Relaxed structures from a DFT study of these cases:
- HfCl4 adsorbed on a full inhibitor layer of aniline (bound by aniline + OH* → C6H6N* + H2O; 2.7 per nm²), less one molecule per cell, on amorphous TiO2 with 4.1 OH per nm²
- the reaction O-H* + HfCl4 → O-HfCl3* + HCl at a full inhibitor layer of aniline (bound by aniline + OH* → C6H6N* + H2O; 2.7 per nm²), less one molecule per cell, on amorphous TiO2 with 4.1 OH per nm²
- the reaction [C6H6N]* + HfCl4 → Cl* + [C6H6N]HfCl3* at a full inhibitor layer of aniline (bound by aniline + OH* → C6H6N* + H2O; 2.7 per nm²) on amorphous TiO2 with 4.1 OH per nm²
- the reaction [C6H6N]* + HfCl4 → Cl* + [C6H6N]HfCl3 at a full inhibitor layer of aniline (bound by aniline + OH* → C6H6N* + H2O; 2.7 per nm²), less one molecule per cell, on amorphous TiO2 with 4.1 OH per nm²
- the reaction O-H* + HfCl4 → O-HfCl3* + HCl at a full inhibitor layer of aniline (bound by aniline + OH* → C6H6N* + H2O; 2.7 per nm²) on amorphous TiO2 with 4.1 OH per nm²
- HfCl4 adsorbed on a full inhibitor layer of aniline (bound by aniline + OH* → C6H6N* + H2O; 2.7 per nm²) on amorphous TiO2 with 4.1 OH per nm²

They can include metastable forms and reference structures, such as a clean host or a free molecule. Learned potentials proposed many of the starting structures, and made any amorphous part.

A slab (C24H26N4O71Ti36), relaxed in r2SCAN+rVV10 with the first 47 atoms held:
161
Lattice="13 0 0 -6.5 11.2583 0 0 0 30" pbc="T T F"
O 7.145 3.862 6
O -3.152 5.491 6.403
O 4.19 3.112 6.476
O 3.922 0.177 6.751
Ti 8.773 4.061 6.781
O -2.293 8.465 6.923
O 9.6 2.466 7.042
Ti 5.65 3.967 7.07
Ti -2.344 6.75 7.475
Ti 3.905 1.723 7.724
O 5.365 5.664 7.66
Ti -2.189 10.043 7.885
O -0.652 6.258 7.987
Ti 9.406 1.253 8.396
O 8.118 4.448 8.43
O 4.618 8.38 8.356
O 4.009 11.092 8.418
O 5.609 2.754 8.466
O 7.615 0.843 8.588
O 2.293 1.978 8.579
O -0.467 9.516 8.633
O -3.709 9.711 8.83
Ti 5.281 6.845 9.042
O 4.681 0.531 9.054
O -3.212 6.684 9.059
O 7.301 7.459 9.077
O 1.489 4.777 9.332
O 6.505 10.214 9.357
Ti 4.756 9.804 9.48
Ti 6.247 1.338 9.596
Ti 8.244 5.801 9.605
Ti 0.101 5.889 9.558
Ti -5.105 9.102 9.731
O 9.809 2.031 9.945
O 3.756 6.204 9.909
Ti 1.299 1.832 10.098
Ti 0.307 9.35 10.187
O 2.165 9.78 10.227
O -0.526 1.768 10.281
O 6.402 5.481 10.282
O 0.693 7.411 10.531
Ti 2.87 4.807 10.566
O -1.097 5.112 10.661
O 4.293 3.589 10.766
O 5.373 8.192 10.752
O -0.17 11.157 10.923
O 1.778 0.325 10.963
O 6.796 2.577 11.064
Ti 10.989 1.423 11.199
O 8.909 5.048 11.161
O 1.801 3.095 11.324
O -1.366 8.975 11.313
O 4.397 10.724 11.281
Ti 5.811 4.251 11.431
O -4.389 8.716 11.413
Ti -2.447 4.951 11.841
Ti 2.668 10.135 11.957
O 1.954 5.512 12.113
O 8.794 0.729 12.163
O 10.711 3.053 12.151
O 4.681 5.595 12.33
Ti 1.517 7.308 12.301
O 3.131 8.138 12.337
Ti -2.859 8.573 12.324
Ti 5.069 7.511 12.371
O 0.95 9.35 12.45
O -2.412 6.763 12.542
Ti 2.148 0.086 12.733
Ti 7.468 1.848 12.669
Ti -0.749 10.393 12.66
O -2.714 10.573 12.738
O 6.801 6.985 12.991
O 11.945 1.196 13.119
Ti 1.859 3.426 13.188
O 6.31 3.903 13.308
O 6.267 0.756 13.454
O 2.17 1.675 13.539
O 5.447 8.951 13.53
O -5.589 10.332 13.592
O -2.225 4.738 13.798
Ti -1.466 2.993 13.89
O 0.558 6.96 13.904
Ti 5.425 10.806 13.945
O 0.253 3.674 13.959
O 3.465 10.471 14.048
O 8.375 2.647 14.106
Ti 4.749 4.972 14.147
H 0.345 6.026 14.058
O -3.781 8.174 14.053
Ti 7.293 8.335 14.051
O -1.112 9.232 14.06
O 3.235 4.026 14.229
Ti -2.907 6.436 14.424
O 4.284 6.708 14.564
H 7.127 0.409 14.879
Ti 7.464 4.205 15.014
O 8.537 5.623 14.99
O 10.762 2.405 15.403
Ti -0.386 8.273 15.417
O 7.871 0.382 15.519
H 0.796 1.941 15.484
O -1.606 6.835 15.545
O 5.866 4.789 15.635
O 1.35 8.906 15.645
O 6.712 7.926 15.714
Ti 2.687 10.077 15.672
Ti 9.027 1.927 15.814
N 5.857 10.977 15.774
Ti 4.95 7.497 16.085
H 5.418 10.143 16.18
C 0.983 1.413 16.406
H -3.52 8.347 16.418
O 4.029 9.014 16.407
O 8.1 3.243 16.518
H 2.657 4.891 16.468
C 0.28 0.234 16.672
H 0.24 4.941 16.978
N 9.713 0.387 17.09
H 2.477 2.784 17.07
N -1.032 9.09 17.059
H 10.726 0.398 17.188
C 2.279 5.562 17.23
C 1.927 1.882 17.302
H 4.94 5.471 17.49
C 0.917 5.606 17.504
C -3.313 8.345 17.479
N 4.552 6.406 17.596
H -0.266 9.546 17.551
H 7.132 0.774 17.802
C 3.171 6.404 17.905
C -2.069 8.808 17.934
C -5.968 10.813 17.875
H 7.786 7.527 17.983
H 6.517 9.878 18.076
C 9.119 0.136 18.355
C 0.424 6.499 18.45
C -4.278 7.911 18.373
C 2.173 1.203 18.492
C 7.759 0.379 18.59
H -0.637 6.538 18.664
C 1.468 0.039 18.773
C 2.666 7.302 18.849
C 1.307 7.345 19.117
H 2.912 1.577 19.19
H 4.464 10.724 19.228
C -1.886 8.929 19.324
H 3.356 7.959 19.366
C 3.408 10.906 19.403
C -4.063 7.979 19.745
H -0.943 9.314 19.696
H -4.831 10.742 19.681
C 7.219 0.149 19.849
H 0.938 8.041 19.861
H 6.171 0.367 20.018
C -2.868 8.519 20.212
H 8.181 7.631 20.437
C 2.855 10.669 20.651
C 1.506 10.917 20.884
H -2.689 8.604 21.278
H 3.485 10.295 21.449
H 1.078 10.742 21.863

A slab (C24H26N4O71Ti36), relaxed in r2SCAN+rVV10 with the first 47 atoms held:
161
Lattice="13 0 0 -6.5 11.2583 0 0 0 30" pbc="T T F"
O 7.145 3.862 6
O -3.152 5.491 6.403
O 4.19 3.112 6.476
O 3.922 0.177 6.751
Ti 8.773 4.061 6.781
O -2.293 8.465 6.923
O 9.6 2.466 7.042
Ti 5.65 3.967 7.07
Ti -2.344 6.75 7.475
Ti 3.905 1.723 7.724
O 5.365 5.664 7.66
Ti -2.189 10.043 7.885
O -0.652 6.258 7.987
Ti 9.406 1.253 8.396
O 8.118 4.448 8.43
O 4.618 8.38 8.356
O 4.009 11.092 8.418
O 5.609 2.754 8.466
O 7.615 0.843 8.588
O 2.293 1.978 8.579
O -0.467 9.516 8.633
O -3.709 9.711 8.83
Ti 5.281 6.845 9.042
O 4.681 0.531 9.054
O -3.212 6.684 9.059
O 7.301 7.459 9.077
O 1.489 4.777 9.332
O 6.505 10.214 9.357
Ti 4.756 9.804 9.48
Ti 6.247 1.338 9.596
Ti 8.244 5.801 9.605
Ti 0.101 5.889 9.558
Ti -5.105 9.102 9.731
O 9.809 2.031 9.945
O 3.756 6.204 9.909
Ti 1.299 1.832 10.098
Ti 0.307 9.35 10.187
O 2.165 9.78 10.227
O -0.526 1.768 10.281
O 6.402 5.481 10.282
O 0.693 7.411 10.531
Ti 2.87 4.807 10.566
O -1.097 5.112 10.661
O 4.293 3.589 10.766
O 5.373 8.192 10.752
O -0.17 11.157 10.923
O 1.778 0.325 10.963
O 6.787 2.575 11.074
Ti 10.988 1.424 11.201
O 8.911 5.035 11.156
O 1.798 3.095 11.326
O -1.385 8.98 11.273
O 4.393 10.73 11.276
Ti 5.805 4.256 11.435
O -4.385 8.744 11.418
Ti -2.446 4.944 11.841
Ti 2.672 10.126 11.956
O 1.951 5.511 12.109
O 8.787 0.726 12.162
O 10.709 3.044 12.168
O 4.67 5.606 12.317
Ti 1.51 7.305 12.303
O 3.126 8.145 12.337
Ti -2.844 8.578 12.328
Ti 5.067 7.524 12.378
O 0.944 9.348 12.434
O -2.438 6.76 12.527
Ti -0.751 10.386 12.637
Ti 2.143 0.071 12.729
Ti 7.457 1.825 12.668
O -2.709 10.589 12.737
O 6.788 6.992 13.008
O 11.94 1.186 13.148
Ti 1.845 3.419 13.191
O 6.268 3.911 13.325
O 6.257 0.73 13.465
O 2.168 1.666 13.533
O 5.443 8.968 13.537
O -5.582 10.333 13.625
O -2.213 4.748 13.801
Ti -1.479 2.99 13.913
O 0.532 6.933 13.884
O -1.149 9.128 13.946
O 0.246 3.663 13.975
H 0.337 5.994 14.036
O 3.453 10.492 14.049
Ti 5.431 10.806 13.985
O 8.331 2.644 14.11
Ti 4.719 4.992 14.133
O -3.796 8.169 14.059
Ti 7.285 8.334 14.085
O 3.215 4.028 14.233
Ti -2.933 6.444 14.409
O 4.242 6.73 14.532
H 7.085 0.415 14.896
Ti 7.419 4.228 15.016
O 8.531 5.62 14.981
H 1.13 1.586 15.398
O 10.71 2.418 15.411
Ti -0.437 8.276 15.39
O 7.809 0.382 15.559
O 5.84 4.886 15.63
O -1.664 6.863 15.575
O 1.311 8.936 15.562
O 6.685 7.907 15.733
Ti 2.67 10.076 15.658
Ti 8.962 1.933 15.813
N 5.823 10.951 15.829
Ti 4.918 7.457 16.079
H 2.482 4.997 16.34
H 5.385 10.129 16.257
C 0.862 1.464 16.437
O 3.99 8.966 16.374
O 8.028 3.268 16.509
H 0.045 5.135 16.711
C -0.037 0.455 16.792
N -1.15 9.391 16.793
H -0.594 10.245 16.836
N 9.693 0.365 17.047
H 10.691 0.541 17.142
H 2.141 3.028 17.117
C 2.086 5.675 17.087
C 0.713 5.775 17.277
H -2.999 7.512 17.292
C 1.431 2.266 17.409
H 4.707 5.45 17.512
N 4.366 6.405 17.586
C -2.175 9.453 17.72
C 2.973 6.472 17.818
C -3.081 8.397 17.905
H 1.174 10.178 18.078
C 12.692 0.239 18.155
C 0.2 6.687 18.195
C 9.074 0.541 18.313
H 4.861 0.173 18.383
H -0.869 6.767 18.352
H 5.544 10.677 18.449
C -2.316 10.596 18.53
C 2.449 7.388 18.738
C 1.506 10.995 18.712
C 1.102 2.101 18.751
H 10.362 2.174 18.867
C 1.079 7.487 18.923
C -4.068 8.478 18.876
H 8.243 7.649 18.994
C 0.241 1.074 19.117
C 9.526 1.552 19.172
H 3.133 8.015 19.298
H 1.531 2.754 19.502
C -3.298 10.66 19.503
H 0.685 8.192 19.647
C -4.18 9.6 19.689
C 0.892 11.206 19.939
H 3.117 0.294 20.111
H 0.002 0.907 20.161
H 0.061 10.576 20.234
C 8.909 1.755 20.397
H -4.951 9.654 20.447
C 7.836 0.959 20.784
H 9.264 2.545 21.048
H 7.353 1.122 21.739

A slab (C24Cl4H26HfN4O71Ti36), relaxed in r2SCAN+rVV10 with the first 47 atoms held:
166
Lattice="13 0 0 -6.5 11.2583 0 0 0 30" pbc="T T F"
O 7.145 3.862 6
O -3.152 5.491 6.403
O 4.19 3.112 6.476
O 3.922 0.177 6.751
Ti 8.773 4.061 6.781
O -2.293 8.465 6.923
O 9.6 2.466 7.042
Ti 5.65 3.967 7.07
Ti -2.344 6.75 7.475
Ti 3.905 1.723 7.724
O 5.365 5.664 7.66
Ti -2.189 10.043 7.885
O -0.652 6.258 7.987
Ti 9.406 1.253 8.396
O 8.118 4.448 8.43
O 4.618 8.38 8.356
O 4.009 11.092 8.418
O 5.609 2.754 8.466
O 7.615 0.843 8.588
O 2.293 1.978 8.579
O -0.467 9.516 8.633
O -3.709 9.711 8.83
Ti 5.281 6.845 9.042
O 4.681 0.531 9.054
O -3.212 6.684 9.059
O 7.301 7.459 9.077
O 1.489 4.777 9.332
O 6.505 10.214 9.357
Ti 4.756 9.804 9.48
Ti 6.247 1.338 9.596
Ti 8.244 5.801 9.605
Ti 0.101 5.889 9.558
Ti -5.105 9.102 9.731
O 9.809 2.031 9.945
O 3.756 6.204 9.909
Ti 1.299 1.832 10.098
Ti 0.307 9.35 10.187
O 2.165 9.78 10.227
O -0.526 1.768 10.281
O 6.402 5.481 10.282
O 0.693 7.411 10.531
Ti 2.87 4.807 10.566
O -1.097 5.112 10.661
O 4.293 3.589 10.766
O 5.373 8.192 10.752
O -0.17 11.157 10.923
O 1.778 0.325 10.963
O 6.781 2.578 11.107
Ti 10.99 1.417 11.194
O 8.898 5.047 11.163
O 1.805 3.084 11.344
O -1.378 8.976 11.291
O 4.396 10.725 11.275
Ti 5.804 4.257 11.438
O -4.386 8.708 11.41
Ti -2.454 4.953 11.833
Ti 2.678 10.101 11.959
O 10.693 3.053 12.14
O 1.942 5.511 12.098
O 8.812 0.709 12.168
O 4.644 5.57 12.323
Ti 1.498 7.302 12.304
O 3.12 8.126 12.337
Ti -2.852 8.584 12.324
Ti 5.069 7.513 12.367
O 0.946 9.342 12.436
O -2.414 6.766 12.53
Ti 2.16 0.121 12.743
Ti 7.486 1.798 12.674
Ti -0.749 10.384 12.66
O -2.714 10.591 12.726
O 6.786 6.973 12.965
O 11.95 1.208 13.098
Ti 1.854 3.429 13.21
O 6.262 3.962 13.393
O 5.473 9.003 13.415
O 6.283 0.723 13.477
O 2.179 1.702 13.6
O -5.556 10.348 13.579
O -2.242 4.738 13.788
Ti -1.479 2.996 13.867
O 0.237 3.691 13.947
O 0.538 6.931 13.896
Ti 5.429 10.815 13.917
H 0.3 5.997 14.021
Ti 7.279 8.344 14.015
O -1.138 9.183 14.004
O 3.459 10.448 14.042
O 8.337 2.643 14.114
Ti 4.746 5.015 14.132
O -3.796 8.157 14.053
O 3.202 4.136 14.258
Ti -2.932 6.443 14.395
O 4.38 6.774 14.5
H 7.111 0.405 14.949
Ti 7.454 4.191 15.031
O 8.511 5.591 14.958
O 10.742 2.377 15.363
Ti -0.424 8.269 15.414
O -1.65 6.84 15.535
O 7.871 0.365 15.567
O 6.612 7.937 15.619
O 1.328 8.927 15.56
Ti 2.7 10.045 15.661
N 5.877 10.912 15.735
Ti 9.029 1.901 15.833
H 0.368 2.155 15.824
O 5.846 4.897 15.8
H 5.607 9.972 16.041
H 3.249 5.261 16.179
Ti 4.905 7.364 16.181
H 1.129 5.058 16.396
O 4.003 8.866 16.392
O 8.126 3.263 16.504
C 0.217 0.195 16.703
C 0.653 1.524 16.653
Cl 4.886 2.27 16.931
N -1.095 9.238 16.931
N 9.788 0.348 17.042
N 3.599 5.808 16.968
H 10.806 0.34 17.052
H -0.47 10.027 17.102
C 1.181 5.737 17.245
H -3.205 7.566 17.156
H 1.782 3.058 17.631
C 2.422 6.246 17.644
C 1.452 2.027 17.666
H -0.911 5.574 17.686
H 6.816 9.6 17.802
C -5.883 10.642 17.778
Hf 5.184 4.441 17.88
C 0.033 6.015 17.981
C -1.912 9.049 18.035
H 7.474 1.24 18.131
C -2.947 8.102 18.057
Cl 5.929 6.926 18.328
C 9.307 0.114 18.365
C 1.836 1.223 18.734
C 2.471 7.128 18.724
C 8.09 0.645 18.797
C -5.081 11.157 18.781
H 4.536 10.221 18.923
H 3.415 7.554 19.034
C 0.099 6.846 19.092
Cl 7.091 4.052 19.222
H 8.617 7.057 19.239
C -3.613 7.819 19.239
C -1.65 9.771 19.212
H -0.87 10.522 19.198
C 3.59 10.633 19.259
C 1.316 7.423 19.434
H 2.467 1.629 19.513
H -4.771 10.513 19.594
Cl 3.677 4.136 19.652
H -0.791 7.055 19.671
C 7.687 0.467 20.115
H 1.374 8.105 20.274
H 6.765 0.931 20.447
C -3.295 8.49 20.417
C -2.325 9.488 20.386
C 3.168 10.446 20.565
C 1.965 10.994 21.002
H 3.787 9.876 21.248
H -3.81 8.249 21.339
H -2.082 10.042 21.287
H 1.646 10.863 22.028

A slab (C18ClH20N3O71Ti36), relaxed in r2SCAN+rVV10 with the first 47 atoms held:
149
Lattice="13 0 0 -6.5 11.2583 0 0 0 30" pbc="T T F"
O 7.145 3.862 6
O -3.152 5.491 6.403
O 4.19 3.112 6.476
O 3.922 0.177 6.751
Ti 8.773 4.061 6.781
O -2.293 8.465 6.923
O 9.6 2.466 7.042
Ti 5.65 3.967 7.07
Ti -2.344 6.75 7.475
Ti 3.905 1.723 7.724
O 5.365 5.664 7.66
Ti -2.189 10.043 7.885
O -0.652 6.258 7.987
Ti 9.406 1.253 8.396
O 8.118 4.448 8.43
O 4.618 8.38 8.356
O 4.009 11.092 8.418
O 5.609 2.754 8.466
O 7.615 0.843 8.588
O 2.293 1.978 8.579
O -0.467 9.516 8.633
O -3.709 9.711 8.83
Ti 5.281 6.845 9.042
O 4.681 0.531 9.054
O -3.212 6.684 9.059
O 7.301 7.459 9.077
O 1.489 4.777 9.332
O 6.505 10.214 9.357
Ti 4.756 9.804 9.48
Ti 6.247 1.338 9.596
Ti 8.244 5.801 9.605
Ti 0.101 5.889 9.558
Ti -5.105 9.102 9.731
O 9.809 2.031 9.945
O 3.756 6.204 9.909
Ti 1.299 1.832 10.098
Ti 0.307 9.35 10.187
O 2.165 9.78 10.227
O -0.526 1.768 10.281
O 6.402 5.481 10.282
O 0.693 7.411 10.531
Ti 2.87 4.807 10.566
O -1.097 5.112 10.661
O 4.293 3.589 10.766
O 5.373 8.192 10.752
O -0.17 11.157 10.923
O 1.778 0.325 10.963
O 6.789 2.583 11.068
Ti 10.989 1.42 11.196
O 8.905 5.047 11.16
O 1.809 3.087 11.329
O -1.363 8.969 11.321
O 4.395 10.722 11.278
Ti 5.806 4.255 11.443
O -4.385 8.706 11.41
Ti -2.452 4.949 11.839
Ti 2.66 10.152 11.961
O 10.704 3.048 12.143
O 1.959 5.512 12.104
O 8.785 0.734 12.164
Ti 1.526 7.307 12.289
O 3.138 8.129 12.343
Ti -2.856 8.568 12.325
O 4.683 5.601 12.368
Ti 5.065 7.514 12.358
O -2.414 6.759 12.546
O 0.952 9.347 12.452
Ti 2.147 0.083 12.73
Ti 7.457 1.862 12.682
Ti -0.75 10.397 12.665
O -2.713 10.573 12.731
O 6.809 6.976 12.985
O 11.943 1.191 13.111
Ti 1.848 3.408 13.196
O 6.298 3.879 13.323
O 6.263 0.759 13.459
O 5.451 8.939 13.516
O 2.129 1.658 13.563
O -5.587 10.308 13.562
O -2.259 4.724 13.793
Ti -1.483 2.987 13.882
O 0.227 3.69 13.929
O 0.558 6.93 13.882
Ti 5.434 10.8 13.933
H 0.302 6 13.995
Ti 7.295 8.324 14.031
O 3.478 10.46 14.022
O 8.372 2.641 14.119
O -3.784 8.168 14.058
O -1.109 9.261 14.083
O 3.227 4.002 14.23
Ti 4.741 4.946 14.178
Ti -2.916 6.425 14.428
O 4.253 6.667 14.679
H 7.143 0.371 14.879
O 8.535 5.607 15.018
Ti 7.463 4.189 15.051
O 10.756 2.38 15.394
Ti -0.339 8.236 15.367
O 7.9 0.338 15.502
O -1.572 6.807 15.496
H 0.566 2.121 15.595
O 5.87 4.811 15.649
O 1.405 8.859 15.585
Ti 2.731 10.041 15.648
O 6.7 7.932 15.712
Ti 9.031 1.891 15.824
N 5.897 10.977 15.752
Ti 5.006 7.424 16.147
H 5.536 10.099 16.143
O 4.094 8.952 16.342
C 0.9 1.517 16.423
O 8.095 3.2 16.536
H -3.431 8.437 16.49
C 0.351 0.246 16.617
N 9.738 0.344 17.075
H 2.297 2.981 17.105
N -0.876 8.878 17.111
H 10.749 0.352 17.191
C 1.875 1.999 17.281
C -3.183 8.223 17.522
H -0.095 9.288 17.621
C -5.713 10.74 17.711
H 7.226 0.876 17.911
H 6.886 9.743 17.86
H 7.867 7.49 17.992
C -1.886 8.489 17.983
Cl 4.841 6.498 18.174
C 2.611 11.144 18.269
C 2.314 1.229 18.354
C -4.15 7.725 18.382
C 7.789 0.23 18.574
C -4.736 11.228 18.565
H 4.339 10.035 18.912
H 3.079 1.61 19.019
C 3.32 10.318 19.151
C -1.62 8.315 19.352
H -4.392 10.607 19.384
C -3.87 7.535 19.731
H -0.62 8.515 19.721
C 0.701 11.021 19.742
H 6.179 0.042 19.966
C -2.603 7.852 20.211
C 2.723 9.859 20.314
H 8.369 7.146 20.396
C 1.412 10.208 20.617
H 3.287 9.22 20.983
H -2.369 7.713 21.261
H 0.947 9.849 21.527

A slab (C18Cl4H21HfN3O72Ti36), relaxed in r2SCAN+rVV10 with the first 47 atoms held:
155
Lattice="13 0 0 -6.5 11.2583 0 0 0 30" pbc="T T F"
O 7.145 3.862 6
O -3.152 5.491 6.403
O 4.19 3.112 6.476
O 3.922 0.177 6.751
Ti 8.773 4.061 6.781
O -2.293 8.465 6.923
O 9.6 2.466 7.042
Ti 5.65 3.967 7.07
Ti -2.344 6.75 7.475
Ti 3.905 1.723 7.724
O 5.365 5.664 7.66
Ti -2.189 10.043 7.885
O -0.652 6.258 7.987
Ti 9.406 1.253 8.396
O 8.118 4.448 8.43
O 4.618 8.38 8.356
O 4.009 11.092 8.418
O 5.609 2.754 8.466
O 7.615 0.843 8.588
O 2.293 1.978 8.579
O -0.467 9.516 8.633
O -3.709 9.711 8.83
Ti 5.281 6.845 9.042
O 4.681 0.531 9.054
O -3.212 6.684 9.059
O 7.301 7.459 9.077
O 1.489 4.777 9.332
O 6.505 10.214 9.357
Ti 4.756 9.804 9.48
Ti 6.247 1.338 9.596
Ti 8.244 5.801 9.605
Ti 0.101 5.889 9.558
Ti -5.105 9.102 9.731
O 9.809 2.031 9.945
O 3.756 6.204 9.909
Ti 1.299 1.832 10.098
Ti 0.307 9.35 10.187
O 2.165 9.78 10.227
O -0.526 1.768 10.281
O 6.402 5.481 10.282
O 0.693 7.411 10.531
Ti 2.87 4.807 10.566
O -1.097 5.112 10.661
O 4.293 3.589 10.766
O 5.373 8.192 10.752
O -0.17 11.157 10.923
O 1.778 0.325 10.963
O 6.781 2.556 11.134
Ti 10.983 1.42 11.195
O 8.893 5.03 11.156
O -1.402 8.976 11.218
O 1.819 3.085 11.328
O 4.389 10.732 11.263
Ti 5.814 4.233 11.427
O -4.376 8.815 11.438
Ti -2.455 4.967 11.83
Ti 2.659 10.148 11.957
O 10.716 3.062 12.137
O 1.95 5.519 12.095
O 8.807 0.767 12.171
O 4.653 5.596 12.303
Ti 1.504 7.3 12.299
O 3.116 8.144 12.312
Ti -2.784 8.601 12.325
Ti 5.048 7.53 12.361
O 0.927 9.361 12.428
O -2.459 6.763 12.522
Ti -0.723 10.453 12.641
Ti 2.132 0.032 12.723
O -2.678 10.667 12.702
Ti 7.503 1.854 12.77
O 6.753 6.957 13.025
O 11.915 1.184 13.142
Ti 1.849 3.358 13.192
O 6.236 3.888 13.372
O 6.357 0.698 13.525
O 5.442 8.961 13.504
O 2.093 1.611 13.564
O -5.595 10.316 13.667
Ti -1.449 3.023 13.847
O -2.196 4.759 13.782
O -1.268 9.06 13.814
O 0.247 3.694 13.926
O 0.55 6.948 13.898
O 3.432 10.419 13.927
H 0.33 6.014 14.043
Ti 5.43 10.794 13.957
Ti 4.625 5.033 14.094
O -3.833 8.124 14.069
Ti 7.277 8.316 14.075
O 8.372 2.657 14.237
O 3.199 3.974 14.234
Ti -2.95 6.441 14.418
O 4.077 6.716 14.54
Ti 7.292 4.268 15.005
O 8.572 5.496 15.004
Ti -0.514 8.361 15.322
O 10.784 2.459 15.392
O 1.239 9.05 15.437
Ti 2.808 9.84 15.536
H 0.936 1.59 15.585
O 5.808 5.189 15.568
O -1.671 6.899 15.561
O 6.681 7.902 15.728
N 5.608 10.944 15.83
Ti 9.131 2.157 15.976
Ti 5.023 7.176 16.093
H 2.243 6.442 16.323
O 3.978 8.744 16.302
H 5.39 10.038 16.254
O 8.912 0.315 16.392
C 0.419 1.604 16.538
O 7.563 3.165 16.508
N -1.158 9.521 16.692
C 12.473 0.613 16.809
H -0.45 10.221 16.908
H -3.31 7.939 17.045
H -0.052 6.246 17.226
H 8.377 0.326 17.286
H 1.452 3.331 17.272
C 2.087 6.348 17.394
C -2.328 9.829 17.385
C 0.717 2.565 17.491
C -3.384 8.916 17.503
O 9.563 2.793 17.748
N 4.482 6.433 17.76
H 4.867 0.536 17.931
C 0.8 6.25 17.9
C -2.44 11.077 18.02
C 11.873 0.563 18.074
H 10.404 2.55 18.172
Cl 7.907 5.69 18.324
C 3.197 6.298 18.257
C -4.495 9.237 18.269
H 4.661 11.034 18.301
H 5.201 6.098 18.4
H 7.712 8.506 18.37
C 0.092 2.54 18.735
Hf 7.68 3.336 18.668
C 2.949 0.125 18.786
Cl 7.44 0.764 18.771
C -4.581 10.459 18.926
C -0.816 1.525 19.029
Cl 5.341 3.408 19.043
H 2.899 1.086 19.283
C 0.581 6.106 19.268
H 0.33 3.295 19.474
H -5.438 10.687 19.545
C 2.969 6.114 19.629
H -0.428 6.043 19.656
H 11.716 1.478 20.006
C 1.676 6.028 20.123
H 3.818 6.049 20.3
Cl 8.744 3.324 20.764
H 1.524 5.901 21.188
